Relaxed crystal structures

Mn3Si (Pm-3n), relaxed in OFR2:
{"group": "Pm-3n", "cell": {"a": 4.434}, "sites": [["Si", "2a", 0, 0, 0], ["Mn", "6c", 0.25, 0, 0.5]]}

Mn3Be (Pm-3n), relaxed in revTPSS:
{"group": "Pm-3n", "cell": {"a": 4.26}, "sites": [["Be", "2a", 0, 0, 0], ["Mn", "6c", 0.25, 0, 0.5]]}

Mn3Be (Fm-3m), relaxed in r2SCAN:
{"group": "Fm-3m", "cell": {"a": 5.902}, "sites": [["Be", "4a", 0, 0, 0], ["Mn", "4b", 0.5, 0.5, 0.5], ["Mn", "8c", 0.25, 0.25, 0.25]]}
